Relaxed structures from a DFT study of these cases, among others:
- the reaction Ga* + 3 F* → Ga vacancy + GaF3(g) at a top Ga atom (originally bonded to 3 F and 2 O) on fluorinated β-Ga2O3(010), with 11.6 F per nm²
- the vacancy left by removing a top Ga atom (originally bonded to 3 F and 2 O) and 3 F on fluorinated β-Ga2O3(010), with 11.6 F per nm²
- the reaction Ga* + 3 F* + HCl(g) → Ga vacancy + GaF2Cl(g) + HF(g) at a top Ga atom (originally bonded to 3 F and 2 O) on fluorinated β-Ga2O3(010), with 11.6 F per nm²
- the reaction Ga* + F* + HCl(g) → GaCl* + HF(g) at a top Ga atom (originally bonded to 3 F and 2 O) on fluorinated β-Ga2O3(010), with 11.6 F per nm²
- the reaction GaCl* + 2 F* → Ga vacancy + GaF2Cl(g) at a top Ga atom (originally bonded to 3 F and 2 O) on fluorinated β-Ga2O3(010), with 11.6 F per nm²
- the reaction Ga* + F* + SiCl4(g) → GaCl* + SiFCl3(g) at a top Ga atom (originally bonded to 3 F and 2 O) on fluorinated β-Ga2O3(010), with 11.6 F per nm²
- a top Ga atom (originally bonded to 3 F and 2 O) carrying 1 Cl (the surface has 1 F fewer) on fluorinated β-Ga2O3(010), with 11.6 F per nm²
- the reaction Ga* + 3 F* + SiCl4(g) → Ga vacancy + GaF2Cl(g) + SiFCl3(g) at a top Ga atom (originally bonded to 3 F and 2 O) on fluorinated β-Ga2O3(010), with 11.6 F per nm²

They can include metastable forms and reference structures, such as a clean host or a free molecule. Learned potentials proposed many of the starting structures, and made any amorphous part.

A slab (29 F, 47 Ga and 56 O atoms), relaxed in r2SCAN+rVV10 with the first 48 atoms held:
132
Lattice="11.595 0 0 -2.9132 11.8541 0 0 0 30" pbc="T T F"
F 0.421 1.846 6.002
F 6.207 1.847 6.006
F 2.45 10.017 6.001
F 8.243 10.016 6
F 1.438 5.93 6.186
F 7.235 5.929 6.186
F 4.337 5.929 6.371
F 10.134 5.93 6.371
Ga 0.072 5.023 7.224
Ga 5.868 5.022 7.224
Ga 2.802 6.839 7.224
Ga 8.6 6.838 7.224
F 1.545 0.019 7.572
F 7.342 0.02 7.572
Ga 1.18 1.976 7.566
Ga 6.975 1.976 7.567
O 1.456 3.825 7.609
F 4.438 3.794 7.647
O 7.253 3.825 7.608
F 10.237 3.793 7.646
O 1.418 8.035 7.608
O 7.216 8.034 7.609
F -1.565 8.067 7.646
F 4.232 8.066 7.645
Ga 1.692 9.885 7.566
Ga 7.489 9.884 7.566
F 1.327 11.842 7.574
F 7.126 11.844 7.573
O 0.003 5.939 8.832
O 2.871 5.923 8.832
O 5.801 5.938 8.832
O 8.669 5.922 8.832
O 2.711 2.022 8.922
O 8.508 2.022 8.923
Ga 2.882 4.02 8.894
Ga 8.68 4.019 8.893
Ga -0.009 7.841 8.893
Ga 5.79 7.84 8.894
O 0.161 9.838 8.921
O 5.959 9.839 8.92
Ga 4.268 1.071 9.055
Ga 10.066 1.071 9.054
O 0.104 1.823 9.086
O 5.9 1.823 9.087
O 2.77 10.037 9.085
O 8.567 10.038 9.085
Ga -1.396 10.79 9.053
Ga 4.402 10.79 9.053
Ga -0.035 4.867 10.334
Ga 5.718 4.852 10.326
Ga 8.706 7.008 10.334
O 4.117 3.982 10.431
O 9.954 3.971 10.359
Ga 2.924 6.964 10.389
O -1.286 7.896 10.389
O 4.53 7.862 10.409
O 1.529 3.875 10.461
O 7.312 3.855 10.465
O 1.349 7.993 10.483
O 7.136 8.005 10.461
Ga 1.538 9.985 10.546
Ga 7.321 9.989 10.513
O 4.269 0.04 10.562
O 10.045 0.049 10.577
Ga 1.344 1.875 10.559
Ga 7.126 1.863 10.565
O -1.386 11.806 10.57
O 4.419 11.814 10.57
Ga 8.76 4.072 11.828
O 0.047 5.911 11.876
O 5.819 5.854 11.885
O 8.654 5.986 11.897
Ga -0.104 7.804 11.909
O 5.885 9.793 11.934
O 0.104 1.983 12.006
O 2.749 2.07 11.975
O 8.544 2.09 12.021
Ga 2.906 4.067 12.007
O 2.879 6.008 11.991
Ga 5.695 7.772 11.957
O 0.1 9.763 11.975
O 2.768 9.87 12.039
Ga 4.313 1.095 12.085
Ga 10.121 1.106 12.098
O 5.967 1.874 12.088
O 8.53 9.92 12.051
Ga -1.456 10.799 12.112
Ga 4.325 10.823 12.114
O 10.033 4.091 13.314
O 1.547 3.846 13.419
O 4.25 3.855 13.441
Ga 0.091 4.89 13.41
Ga 5.757 4.857 13.4
Ga 8.699 6.989 13.447
O 7.155 7.92 13.403
Ga 7.202 10.032 13.355
O 7.324 3.885 13.46
O -1.32 7.876 13.473
O 4.569 7.869 13.534
Ga 1.567 9.953 13.504
O 1.341 11.842 13.52
O 1.34 0.029 13.579
O 10.078 0.075 13.609
Ga 7.139 1.791 13.612
Ga 1.23 1.98 13.572
Ga 2.95 7.004 13.581
O 1.345 8.004 13.608
O 4.398 11.749 13.695
Ga 8.794 3.941 14.628
Ga -0.109 11.766 14.699
F -0.258 2.156 14.784
F 5.685 2.054 14.868
F 5.778 5.879 14.889
F 0 5.972 14.853
Ga -0.126 8.085 14.925
O 6.246 9.796 14.852
O 0.193 9.978 14.888
O 2.627 1.732 15.008
O 8.548 2.201 15.018
Ga 3.97 2.97 15.044
F 8.709 5.768 14.956
F 2.863 5.936 14.968
F 2.835 10.081 14.976
Ga 5.875 7.917 15.057
Ga 4.61 10.51 15.24
Ga 9.848 0.879 15.286
F 7.164 7.556 16.2
F 4.511 8.751 16.152
F 8.151 0.005 16.265
F 4.292 3.779 16.529
F 10.833 0.247 16.56
F -0.59 7.834 16.568

A molecule (1 Cl, 2 F and 1 Ga atoms), relaxed in r2SCAN+rVV10:
4
pbc="F F F"
Ga -0.01 -0.04 -0.051
F 0.62 0.31 -1.613
F -0.918 -1.494 0.092
Cl 0.308 1.224 1.573

A slab (29 F, 47 Ga and 56 O atoms), relaxed in r2SCAN+rVV10 with the first 48 atoms held:
132
Lattice="11.595 0 0 -2.9132 11.8541 0 0 0 30" pbc="T T F"
F 0.421 1.846 6.002
F 6.207 1.847 6.006
F 2.45 10.017 6.001
F 8.243 10.016 6
F 1.438 5.93 6.186
F 7.235 5.929 6.186
F 4.337 5.929 6.371
F 10.134 5.93 6.371
Ga 0.072 5.023 7.224
Ga 5.868 5.022 7.224
Ga 2.802 6.839 7.224
Ga 8.6 6.838 7.224
F 1.545 0.019 7.572
F 7.342 0.02 7.572
Ga 1.18 1.976 7.566
Ga 6.975 1.976 7.567
O 1.456 3.825 7.609
F 4.438 3.794 7.647
O 7.253 3.825 7.608
F 10.237 3.793 7.646
O 1.418 8.035 7.608
O 7.216 8.034 7.609
F -1.565 8.067 7.646
F 4.232 8.066 7.645
Ga 1.692 9.885 7.566
Ga 7.489 9.884 7.566
F 1.327 11.842 7.574
F 7.126 11.844 7.573
O 0.003 5.939 8.832
O 2.871 5.923 8.832
O 5.801 5.938 8.832
O 8.669 5.922 8.832
O 2.711 2.022 8.922
O 8.508 2.022 8.923
Ga 2.882 4.02 8.894
Ga 8.68 4.019 8.893
Ga -0.009 7.841 8.893
Ga 5.79 7.84 8.894
O 0.161 9.838 8.921
O 5.959 9.839 8.92
Ga 4.268 1.071 9.055
Ga 10.066 1.071 9.054
O 0.104 1.823 9.086
O 5.9 1.823 9.087
O 2.77 10.037 9.085
O 8.567 10.038 9.085
Ga -1.396 10.79 9.053
Ga 4.402 10.79 9.053
Ga -0.042 4.858 10.34
Ga 5.744 4.853 10.339
Ga 2.906 6.992 10.347
O 4.129 3.998 10.417
O 9.942 3.982 10.393
Ga 8.699 6.985 10.352
O -1.293 7.884 10.379
O 4.507 7.887 10.372
Ga 1.346 1.883 10.542
O 1.532 3.868 10.453
O 7.327 3.867 10.482
O 1.328 7.999 10.473
O 7.127 7.992 10.469
Ga 1.529 9.988 10.512
Ga 7.318 9.999 10.522
O 4.258 0.04 10.565
O 10.057 0.063 10.589
Ga 7.151 1.863 10.554
O -1.38 11.809 10.579
O 4.406 11.797 10.583
Ga 8.779 4.07 11.933
O 0.002 5.875 11.901
O 5.841 5.885 11.892
O 2.853 6.018 11.921
O 8.65 5.997 11.932
Ga -0.137 7.765 11.903
Ga 5.655 7.782 11.898
O 5.906 9.765 11.941
O 0.163 1.947 12.041
O 5.918 1.965 12.028
O 2.785 2.096 11.972
O 8.559 2.088 11.975
Ga 2.96 4.114 11.983
O 0.08 9.769 11.951
O 2.76 9.865 12.017
O 8.531 9.869 12.01
Ga 4.329 1.077 12.098
Ga 10.139 1.134 12.111
Ga -1.491 10.774 12.102
Ga 4.346 10.778 12.135
O 1.575 3.932 13.396
O 10.037 3.947 13.427
O 4.298 4.02 13.441
O -1.341 7.927 13.43
O 4.431 7.905 13.406
Ga 1.462 9.933 13.357
Ga 7.278 9.857 13.437
Ga 7.034 1.9 13.55
Ga 1.443 2.066 13.488
Ga 0.026 4.864 13.456
Ga 5.879 4.935 13.456
Ga 2.863 6.948 13.516
Ga 8.684 6.993 13.493
O 1.303 7.983 13.526
O 1.373 11.812 13.529
O 1.422 0.006 13.61
O 10.199 0.002 13.593
O 7.396 3.885 13.556
O 7.089 7.94 13.551
O 4.335 11.838 13.608
F 5.61 2.118 14.849
F 0.029 6.044 14.836
O 5.941 9.964 14.781
F 8.664 9.972 14.812
Ga 5.781 11.851 14.85
O 2.786 1.803 14.863
F 0.077 1.884 14.856
O 8.363 1.854 14.893
Ga 8.905 3.675 14.9
F 8.655 5.833 14.867
F 5.872 6.057 14.88
Ga -0.161 8.102 14.9
Ga 5.547 8.11 14.902
O 0.457 9.947 14.943
Ga 0.001 11.771 14.859
Ga 3.997 3.135 15.042
F 2.869 5.994 14.978
Ga 0.009 0 15.052
F 10.123 0.079 16.18
F -1.419 11.707 16.184
F 4.276 3.912 16.549
F 9.525 3.929 16.489
F -0.863 7.951 16.47
F 4.919 7.962 16.504

A slab (29 F, 47 Ga and 56 O atoms), relaxed in r2SCAN+rVV10 with the first 48 atoms held:
132
Lattice="11.595 0 0 -2.9132 11.8541 0 0 0 30" pbc="T T F"
F 0.421 1.846 6.002
F 6.207 1.847 6.006
F 2.45 10.017 6.001
F 8.243 10.016 6
F 1.438 5.93 6.186
F 7.235 5.929 6.186
F 4.337 5.929 6.371
F 10.134 5.93 6.371
Ga 0.072 5.023 7.224
Ga 5.868 5.022 7.224
Ga 2.802 6.839 7.224
Ga 8.6 6.838 7.224
F 1.545 0.019 7.572
F 7.342 0.02 7.572
Ga 1.18 1.976 7.566
Ga 6.975 1.976 7.567
O 1.456 3.825 7.609
F 4.438 3.794 7.647
O 7.253 3.825 7.608
F 10.237 3.793 7.646
O 1.418 8.035 7.608
O 7.216 8.034 7.609
F -1.565 8.067 7.646
F 4.232 8.066 7.645
Ga 1.692 9.885 7.566
Ga 7.489 9.884 7.566
F 1.327 11.842 7.574
F 7.126 11.844 7.573
O 0.003 5.939 8.832
O 2.871 5.923 8.832
O 5.801 5.938 8.832
O 8.669 5.922 8.832
O 2.711 2.022 8.922
O 8.508 2.022 8.923
Ga 2.882 4.02 8.894
Ga 8.68 4.019 8.893
Ga -0.009 7.841 8.893
Ga 5.79 7.84 8.894
O 0.161 9.838 8.921
O 5.959 9.839 8.92
Ga 4.268 1.071 9.055
Ga 10.066 1.071 9.054
O 0.104 1.823 9.086
O 5.9 1.823 9.087
O 2.77 10.037 9.085
O 8.567 10.038 9.085
Ga -1.396 10.79 9.053
Ga 4.402 10.79 9.053
Ga -0.047 4.871 10.34
Ga 5.738 4.862 10.349
Ga 2.93 7.015 10.337
Ga 8.714 7.003 10.337
O 1.518 3.856 10.439
O 4.131 3.992 10.375
O 9.952 3.966 10.383
O -1.279 7.897 10.386
O 4.551 7.865 10.419
Ga 1.335 1.851 10.539
Ga 7.15 1.871 10.538
O 7.322 3.869 10.482
O 1.345 8.005 10.476
O 7.145 8.005 10.468
O 4.261 0.038 10.563
O 10.051 0.054 10.586
Ga 1.534 9.986 10.551
Ga 7.341 9.989 10.55
O -1.384 11.791 10.59
O 4.419 11.814 10.565
Ga 2.898 4.101 11.882
Ga 8.794 4.073 11.911
O 0.007 5.89 11.895
O 5.843 5.869 11.946
O 2.842 6.002 11.885
O 8.669 5.979 11.892
Ga -0.11 7.797 11.918
O 5.926 1.941 12.018
O 0.146 1.957 12.034
O 2.761 2.057 11.962
O 8.571 2.094 11.978
Ga 5.714 7.777 11.983
O 0.118 9.771 11.991
O 5.899 9.774 11.999
O 2.78 9.888 12.032
Ga 4.328 1.057 12.096
Ga 10.144 1.108 12.107
O 8.534 9.918 12.056
Ga -1.45 10.758 12.128
Ga 4.355 10.813 12.111
O 4.298 3.893 13.172
O 1.562 3.939 13.353
O 10.016 3.987 13.439
Ga 0.016 4.879 13.445
Ga 8.664 6.993 13.436
O -1.35 7.899 13.436
O 7.101 7.92 13.428
Ga 7.084 1.915 13.501
Ga 1.438 2.087 13.472
O 7.387 3.892 13.525
Ga 5.832 4.851 13.45
Ga 2.809 6.869 13.5
O 4.423 7.773 13.48
Ga 7.263 9.795 13.501
Ga 1.644 9.922 13.534
O 7.318 0.035 13.575
O 10.215 0.005 13.615
O 1.443 0.064 13.62
O 1.299 7.954 13.556
O 1.397 11.836 13.569
Ga 4.106 3.159 14.816
F 8.482 5.841 14.835
F 8.653 9.993 14.849
Ga 8.733 0.106 14.85
F 0.102 1.923 14.858
O 2.829 1.907 14.936
O 8.356 1.925 14.912
F 5.622 2.077 14.869
Ga 8.876 3.752 14.903
F 2.898 5.778 14.889
F 0.02 6.018 14.851
Ga -0.194 8.127 14.899
F 3.073 9.705 14.878
O 0.342 9.965 14.911
O 5.932 10.071 14.888
Ga 0.015 11.802 14.856
Ga 0.027 0.027 15.043
Ga 4.698 8.761 15.022
F 5.294 4.609 15.312
F 10.158 0.162 16.194
F -1.399 11.789 16.188
F 9.439 4.014 16.515
F 4.622 7.831 16.476
F -0.806 7.907 16.501

A slab (29 F, 47 Ga and 56 O atoms), relaxed in r2SCAN+rVV10 with the first 48 atoms held:
132
Lattice="11.595 0 0 -2.9132 11.8541 0 0 0 30" pbc="T T F"
F 0.421 1.846 6.002
F 6.207 1.847 6.006
F 2.45 10.017 6.001
F 8.243 10.016 6
F 1.438 5.93 6.186
F 7.235 5.929 6.186
F 4.337 5.929 6.371
F 10.134 5.93 6.371
Ga 0.072 5.023 7.224
Ga 5.868 5.022 7.224
Ga 2.802 6.839 7.224
Ga 8.6 6.838 7.224
F 1.545 0.019 7.572
F 7.342 0.02 7.572
Ga 1.18 1.976 7.566
Ga 6.975 1.976 7.567
O 1.456 3.825 7.609
F 4.438 3.794 7.647
O 7.253 3.825 7.608
F 10.237 3.793 7.646
O 1.418 8.035 7.608
O 7.216 8.034 7.609
F -1.565 8.067 7.646
F 4.232 8.066 7.645
Ga 1.692 9.885 7.566
Ga 7.489 9.884 7.566
F 1.327 11.842 7.574
F 7.126 11.844 7.573
O 0.003 5.939 8.832
O 2.871 5.923 8.832
O 5.801 5.938 8.832
O 8.669 5.922 8.832
O 2.711 2.022 8.922
O 8.508 2.022 8.923
Ga 2.882 4.02 8.894
Ga 8.68 4.019 8.893
Ga -0.009 7.841 8.893
Ga 5.79 7.84 8.894
O 0.161 9.838 8.921
O 5.959 9.839 8.92
Ga 4.268 1.071 9.055
Ga 10.066 1.071 9.054
O 0.104 1.823 9.086
O 5.9 1.823 9.087
O 2.77 10.037 9.085
O 8.567 10.038 9.085
Ga -1.396 10.79 9.053
Ga 4.402 10.79 9.053
Ga 5.758 4.86 10.333
Ga 2.907 6.996 10.347
Ga 8.735 7.015 10.328
O 4.165 3.957 10.38
O 9.961 3.99 10.37
Ga -0.029 4.889 10.363
O -1.253 7.879 10.425
O 4.524 7.866 10.386
Ga 1.354 1.868 10.537
Ga 7.132 1.87 10.535
O 1.537 3.868 10.469
O 7.338 3.853 10.486
O 1.342 8.004 10.462
O 7.14 7.99 10.476
O 10.049 0.032 10.56
O 4.268 0.066 10.583
Ga 1.526 9.994 10.556
Ga 7.325 9.973 10.555
O -1.402 11.81 10.568
O 4.425 11.819 10.57
Ga 2.978 4.058 11.9
Ga 8.818 4.089 11.884
O 5.835 5.839 11.907
O 0.019 5.872 11.939
O 2.841 5.959 11.893
O 8.623 5.992 11.883
Ga 5.679 7.769 11.917
O 0.097 2.015 11.998
O 2.765 2.085 11.965
O 8.604 2.079 11.955
Ga -0.059 7.793 12.002
O 0.089 9.798 11.996
O 5.896 9.765 11.985
O 2.74 9.908 12.032
Ga 10.159 1.039 12.083
Ga 4.348 1.091 12.129
O 5.982 1.935 12.099
O 8.49 9.92 12.071
Ga -1.49 10.775 12.1
Ga 4.334 10.767 12.085
Ga 7.356 1.836 13.433
O 4.215 3.898 13.408
O 9.973 4.062 13.405
Ga 5.779 4.808 13.427
Ga 2.799 6.983 13.444
Ga 8.631 6.997 13.408
O 4.441 7.772 13.398
O 1.311 8.002 13.411
O 1.423 0.056 13.527
Ga 1.254 1.957 13.49
O 1.566 3.881 13.545
Ga 0.004 4.915 13.529
O -1.408 7.929 13.452
O 7.061 7.941 13.53
Ga 1.519 9.89 13.532
O 10.102 0.038 13.615
O 7.33 3.839 13.58
Ga 7.274 9.974 13.574
O 4.345 11.811 13.605
O 1.452 11.851 13.597
Ga 2.88 0.107 14.694
F -0.177 2.134 14.843
F 2.834 5.8 14.832
F 8.757 9.764 14.833
O 2.553 1.896 14.924
O 8.503 2.056 14.902
Ga 3.05 3.76 14.888
Ga 8.832 3.951 14.895
F 5.849 5.914 14.88
F 8.524 5.903 14.869
Ga 5.578 7.886 14.881
F 2.944 9.749 14.871
O 5.906 9.763 14.889
F -0.007 5.904 14.967
O 0.147 10.133 14.974
Ga -1.159 8.854 15.05
Ga 9.971 1.021 15.198
Ga 4.451 10.802 15.181
F 3.881 3.908 16.398
F 4.784 7.81 16.427
F 9.538 4 16.479
F -1.45 8.008 16.517
F 4.122 11.814 16.536
F 10.269 0.071 16.6

A molecule (2 Cl, 4 F and 2 Ga atoms), relaxed in r2SCAN+rVV10:
8
pbc="F F F"
Ga 1.128 -0.066 0.916
F 2.622 -0.164 0.071
F -0.078 -1.222 0.007
Cl 0.84 -0.038 2.976
Ga -1.129 0.066 -0.916
F -2.625 0.164 -0.076
F 0.075 1.222 -0.004
Cl -0.833 0.038 -2.975
